Relaxed structures from a DFT study of the reaction SiH2Cl2(g) → SiH2Cl* + Cl* (dissociative adsorption; SiH2Cl goes to the C atom and Cl to the Si atom) at an atom of a step's edge and a top atom bonded to it (bare C and bare Si) on otherwise H-covered 4H-SiC(0001) with bilayer steps

They can include metastable forms and reference structures, such as a clean host or a free molecule. Learned potentials proposed many of the starting structures, and made any amorphous part.

A slab (C80Cl2H64Si81), relaxed in r2SCAN+rVV10 with the first 96 atoms held:
227
Lattice="12.2996 0 0 0 21.3035 0 0 0 25" pbc="T T F"
H 0 1.775 6
H 3.075 1.775 6
H 6.15 1.775 6
H 9.225 1.775 6
H 1.537 4.438 6
H 4.612 4.438 6
H 7.687 4.438 6
H 10.762 4.438 6
H 0 7.101 6
H 3.075 7.101 6
H 6.15 7.101 6
H 9.225 7.101 6
H 1.537 9.764 6
H 4.612 9.764 6
H 7.687 9.764 6
H 10.762 9.764 6
H 0 12.427 6
H 3.075 12.427 6
H 6.15 12.427 6
H 9.225 12.427 6
H 1.537 15.09 6
H 4.612 15.09 6
H 7.687 15.09 6
H 10.762 15.09 6
H 0 17.753 6
H 3.075 17.753 6
H 6.15 17.753 6
H 9.225 17.753 6
H 1.537 20.416 6
H 4.612 20.416 6
H 7.687 20.416 6
H 10.762 20.416 6
C 0 1.775 7.08
C 3.075 1.775 7.08
C 6.15 1.775 7.08
C 9.225 1.775 7.08
C 1.537 4.438 7.08
C 4.612 4.438 7.08
C 7.687 4.438 7.08
C 10.762 4.438 7.08
C 0 7.101 7.08
C 3.075 7.101 7.08
C 6.15 7.101 7.08
C 9.225 7.101 7.08
C 1.537 9.764 7.08
C 4.612 9.764 7.08
C 7.687 9.764 7.08
C 10.762 9.764 7.08
C 0 12.427 7.08
C 3.075 12.427 7.08
C 6.15 12.427 7.08
C 9.225 12.427 7.08
C 1.537 15.09 7.08
C 4.612 15.09 7.08
C 7.687 15.09 7.08
C 10.762 15.09 7.08
C 0 17.753 7.08
C 3.075 17.753 7.08
C 6.15 17.753 7.08
C 9.225 17.753 7.08
C 1.537 20.416 7.08
C 4.612 20.416 7.08
C 7.687 20.416 7.08
C 10.762 20.416 7.08
Si 0 0 7.707
Si 3.075 0 7.707
Si 6.15 0 7.707
Si 9.225 0 7.707
Si 1.537 2.663 7.707
Si 4.612 2.663 7.707
Si 7.687 2.663 7.707
Si 10.762 2.663 7.707
Si 0 5.326 7.707
Si 3.075 5.326 7.707
Si 6.15 5.326 7.707
Si 9.225 5.326 7.707
Si 1.537 7.989 7.707
Si 4.612 7.989 7.707
Si 7.687 7.989 7.707
Si 10.762 7.989 7.707
Si 0 10.652 7.707
Si 3.075 10.652 7.707
Si 6.15 10.652 7.707
Si 9.225 10.652 7.707
Si 1.537 13.315 7.707
Si 4.612 13.315 7.707
Si 7.687 13.315 7.707
Si 10.762 13.315 7.707
Si 0 15.978 7.707
Si 3.075 15.978 7.707
Si 6.15 15.978 7.707
Si 9.225 15.978 7.707
Si 1.537 18.641 7.707
Si 4.612 18.641 7.707
Si 7.687 18.641 7.707
Si 10.762 18.641 7.707
C 0 0.006 9.546
C 3.075 0.007 9.546
C 6.15 0.007 9.547
C 9.225 0.007 9.546
C 1.537 2.649 9.578
C 10.762 2.65 9.579
C 4.613 2.65 9.58
C 7.687 2.651 9.58
C 0 5.297 9.601
C 3.074 5.297 9.6
C 6.15 5.295 9.606
C 9.225 5.297 9.602
C 1.537 7.969 9.602
C 4.609 7.974 9.591
C 7.687 7.967 9.602
C 10.762 7.969 9.604
C 0 10.644 9.61
C 3.073 10.648 9.608
C 6.153 10.648 9.607
C 9.23 10.647 9.609
C 1.537 13.322 9.593
C 4.613 13.319 9.598
C 7.688 13.322 9.593
C 10.763 13.321 9.595
C 0 15.996 9.6
C 3.075 15.995 9.6
C 6.15 15.995 9.6
C 9.225 15.996 9.6
C 1.538 18.677 9.649
C 4.613 18.677 9.65
C 7.687 18.678 9.649
C 10.762 18.677 9.649
Si 0 1.756 10.172
Si 3.074 1.756 10.172
Si 6.149 1.757 10.173
Si 9.225 1.756 10.172
Si 1.538 4.401 10.23
Si 4.607 4.401 10.231
Si 7.69 4.4 10.232
Si 10.764 4.401 10.23
Si 0.003 7.068 10.234
Si 3.077 7.07 10.233
Si 6.138 7.069 10.21
Si 9.227 7.066 10.231
Si 1.542 9.747 10.246
Si 10.767 9.745 10.245
Si 7.69 9.752 10.214
Si 0.003 12.43 10.206
Si 3.075 12.427 10.22
Si 6.151 12.429 10.218
Si 9.224 12.434 10.205
Si 1.538 15.099 10.213
Si 4.612 15.098 10.215
Si 7.687 15.1 10.212
Si 10.763 15.101 10.213
Si 0 17.771 10.244
Si 3.075 17.77 10.244
Si 6.15 17.771 10.244
Si 9.225 17.772 10.244
Si 4.609 9.768 10.288
Si 1.538 20.496 10.256
Si 4.612 20.496 10.257
Si 7.687 20.497 10.257
Si 10.762 20.496 10.256
H -0.001 12.464 11.698
H 3.058 12.477 11.706
H 6.173 12.474 11.706
H 9.223 12.461 11.698
H 1.536 15.094 11.703
H 4.613 15.099 11.705
H 7.689 15.093 11.703
H 10.762 15.094 11.704
H 0 17.737 11.736
H 3.075 17.737 11.736
H 6.15 17.737 11.736
H 9.225 17.737 11.736
C -0.001 1.586 12.048
C 3.075 1.588 12.048
C 6.15 1.59 12.049
C 9.225 1.587 12.049
C 1.535 4.291 12.118
C 4.612 4.297 12.121
C 7.689 4.294 12.122
C 10.762 4.294 12.118
C 0 6.993 12.121
C 3.065 6.989 12.119
C 6.158 6.986 12.14
C 9.226 6.993 12.122
C 1.543 9.636 12.12
C 7.69 9.637 12.113
C 10.762 9.636 12.125
C 4.603 9.654 12.118
Si 1.537 0.519 12.346
Si 4.612 0.52 12.346
Si 7.687 0.519 12.347
Si 10.762 0.517 12.346
Si 6.088 8.809 12.467
H 1.552 10.653 12.537
H 7.645 10.658 12.511
H 10.763 10.651 12.545
Si 0 3.361 12.719
Si 3.072 3.364 12.719
Si 6.149 3.364 12.721
Si 9.228 3.361 12.72
Si 1.538 6.086 12.732
Si 4.594 6.09 12.73
Si 7.7 6.081 12.738
Si 10.768 6.086 12.734
Si 3.115 8.798 12.727
Si 9.227 8.766 12.746
Si 0.011 8.771 12.751
H 1.538 21.202 13.697
H 4.613 21.204 13.698
H 7.687 21.203 13.699
H 10.761 21.2 13.697
H 9.227 3.35 14.211
H 12.297 3.349 14.21
H 3.074 3.351 14.21
H 6.15 3.354 14.212
H 1.533 6.087 14.224
H 4.617 6.106 14.226
H 7.695 6.096 14.232
H 10.759 6.097 14.226
H 3.088 8.751 14.223
H 9.198 8.775 14.239
H 12.297 8.77 14.242
H 6.185 8.616 14.368
Cl 6.952 11.18 15.377
Si 6.143 9.354 15.696
H 4.752 9.465 16.147
Cl 7.247 8.242 16.973

A slab (C80Cl2H64Si81), relaxed in r2SCAN+rVV10 with the first 96 atoms held:
227
Lattice="12.2996 0 0 0 21.3035 0 0 0 25" pbc="T T F"
H 0 1.775 6
H 3.075 1.775 6
H 6.15 1.775 6
H 9.225 1.775 6
H 1.537 4.438 6
H 4.612 4.438 6
H 7.687 4.438 6
H 10.762 4.438 6
H 0 7.101 6
H 3.075 7.101 6
H 6.15 7.101 6
H 9.225 7.101 6
H 1.537 9.764 6
H 4.612 9.764 6
H 7.687 9.764 6
H 10.762 9.764 6
H 0 12.427 6
H 3.075 12.427 6
H 6.15 12.427 6
H 9.225 12.427 6
H 1.537 15.09 6
H 4.612 15.09 6
H 7.687 15.09 6
H 10.762 15.09 6
H 0 17.753 6
H 3.075 17.753 6
H 6.15 17.753 6
H 9.225 17.753 6
H 1.537 20.416 6
H 4.612 20.416 6
H 7.687 20.416 6
H 10.762 20.416 6
C 0 1.775 7.08
C 3.075 1.775 7.08
C 6.15 1.775 7.08
C 9.225 1.775 7.08
C 1.537 4.438 7.08
C 4.612 4.438 7.08
C 7.687 4.438 7.08
C 10.762 4.438 7.08
C 0 7.101 7.08
C 3.075 7.101 7.08
C 6.15 7.101 7.08
C 9.225 7.101 7.08
C 1.537 9.764 7.08
C 4.612 9.764 7.08
C 7.687 9.764 7.08
C 10.762 9.764 7.08
C 0 12.427 7.08
C 3.075 12.427 7.08
C 6.15 12.427 7.08
C 9.225 12.427 7.08
C 1.537 15.09 7.08
C 4.612 15.09 7.08
C 7.687 15.09 7.08
C 10.762 15.09 7.08
C 0 17.753 7.08
C 3.075 17.753 7.08
C 6.15 17.753 7.08
C 9.225 17.753 7.08
C 1.537 20.416 7.08
C 4.612 20.416 7.08
C 7.687 20.416 7.08
C 10.762 20.416 7.08
Si 0 0 7.707
Si 3.075 0 7.707
Si 6.15 0 7.707
Si 9.225 0 7.707
Si 1.537 2.663 7.707
Si 4.612 2.663 7.707
Si 7.687 2.663 7.707
Si 10.762 2.663 7.707
Si 0 5.326 7.707
Si 3.075 5.326 7.707
Si 6.15 5.326 7.707
Si 9.225 5.326 7.707
Si 1.537 7.989 7.707
Si 4.612 7.989 7.707
Si 7.687 7.989 7.707
Si 10.762 7.989 7.707
Si 0 10.652 7.707
Si 3.075 10.652 7.707
Si 6.15 10.652 7.707
Si 9.225 10.652 7.707
Si 1.537 13.315 7.707
Si 4.612 13.315 7.707
Si 7.687 13.315 7.707
Si 10.762 13.315 7.707
Si 0 15.978 7.707
Si 3.075 15.978 7.707
Si 6.15 15.978 7.707
Si 9.225 15.978 7.707
Si 1.537 18.641 7.707
Si 4.612 18.641 7.707
Si 7.687 18.641 7.707
Si 10.762 18.641 7.707
C 0 0.007 9.546
C 3.075 0.007 9.546
C 6.15 0.008 9.547
C 9.225 0.007 9.546
C 1.537 2.649 9.578
C 10.762 2.65 9.579
C 4.613 2.65 9.579
C 7.687 2.651 9.58
C 0 5.298 9.602
C 3.074 5.296 9.601
C 6.15 5.295 9.606
C 9.225 5.298 9.603
C 1.537 7.969 9.602
C 4.609 7.973 9.589
C 7.687 7.968 9.605
C 10.762 7.969 9.604
C 0.001 10.644 9.61
C 3.073 10.648 9.607
C 6.154 10.647 9.607
C 9.23 10.646 9.61
C 1.538 13.322 9.593
C 4.613 13.319 9.598
C 7.688 13.322 9.593
C 10.763 13.321 9.595
C 0 15.996 9.6
C 3.075 15.995 9.6
C 6.15 15.995 9.6
C 9.225 15.996 9.6
C 1.538 18.677 9.65
C 4.613 18.677 9.65
C 7.687 18.678 9.65
C 10.762 18.677 9.649
Si 0 1.756 10.172
Si 3.074 1.757 10.172
Si 6.149 1.757 10.173
Si 9.225 1.757 10.172
Si 1.538 4.401 10.231
Si 4.607 4.4 10.231
Si 7.689 4.401 10.234
Si 10.764 4.401 10.23
Si 0.004 7.068 10.234
Si 3.077 7.07 10.234
Si 6.137 7.069 10.21
Si 9.227 7.066 10.232
Si 1.543 9.747 10.247
Si 10.768 9.745 10.245
Si 7.689 9.753 10.218
Si 0.003 12.43 10.205
Si 3.075 12.427 10.219
Si 6.15 12.429 10.218
Si 9.224 12.434 10.205
Si 1.538 15.099 10.213
Si 4.613 15.098 10.215
Si 7.687 15.1 10.213
Si 10.763 15.101 10.213
Si 0 17.771 10.244
Si 3.075 17.77 10.244
Si 6.15 17.771 10.244
Si 9.225 17.772 10.244
Si 4.609 9.766 10.284
Si 1.538 20.496 10.257
Si 4.612 20.496 10.257
Si 7.687 20.496 10.257
Si 10.762 20.496 10.256
H 3.058 12.477 11.706
H 6.172 12.475 11.705
H 9.223 12.461 11.698
H 12.298 12.464 11.697
H 1.536 15.094 11.703
H 4.613 15.099 11.705
H 7.689 15.093 11.703
H 10.762 15.094 11.704
H 0 17.737 11.736
H 3.075 17.737 11.736
H 6.15 17.737 11.736
H 9.225 17.737 11.736
C -0.001 1.586 12.048
C 3.075 1.588 12.048
C 6.15 1.59 12.049
C 9.225 1.587 12.049
C 1.535 4.291 12.118
C 4.612 4.295 12.119
C 7.689 4.295 12.124
C 10.762 4.294 12.118
C 0 6.994 12.122
C 3.065 6.99 12.121
C 6.157 6.985 12.141
C 9.226 6.993 12.124
C 1.544 9.636 12.121
C 7.689 9.639 12.122
C 10.763 9.636 12.124
C 4.604 9.651 12.108
Si 1.537 0.519 12.346
Si 4.612 0.52 12.347
Si 7.687 0.519 12.347
Si 10.762 0.517 12.346
Si 6.084 8.808 12.469
H 1.553 10.652 12.54
H 7.644 10.662 12.518
H 10.764 10.652 12.544
Si 0 3.362 12.719
Si 3.072 3.363 12.719
Si 6.148 3.364 12.721
Si 9.228 3.361 12.721
Si 1.539 6.087 12.733
Si 4.592 6.087 12.731
Si 7.699 6.083 12.739
Si 10.769 6.086 12.734
Si 3.118 8.8 12.729
Si 9.23 8.766 12.746
Si 0.013 8.772 12.751
H 1.538 21.203 13.698
H 4.613 21.204 13.699
H 7.687 21.204 13.699
H 10.761 21.201 13.698
H 9.229 3.35 14.212
H 12.297 3.349 14.21
H 3.075 3.351 14.21
H 6.148 3.353 14.212
H 1.533 6.089 14.226
H 4.615 6.095 14.225
H 7.692 6.103 14.235
H 10.764 6.092 14.226
H 3.104 8.762 14.225
H 9.209 8.775 14.24
H 12.298 8.77 14.243
H 6.112 8.604 14.381
Cl 5.37 11.099 15.532
Si 6.086 9.23 15.769
H 7.457 9.259 16.295
Cl 4.902 8.065 16.916
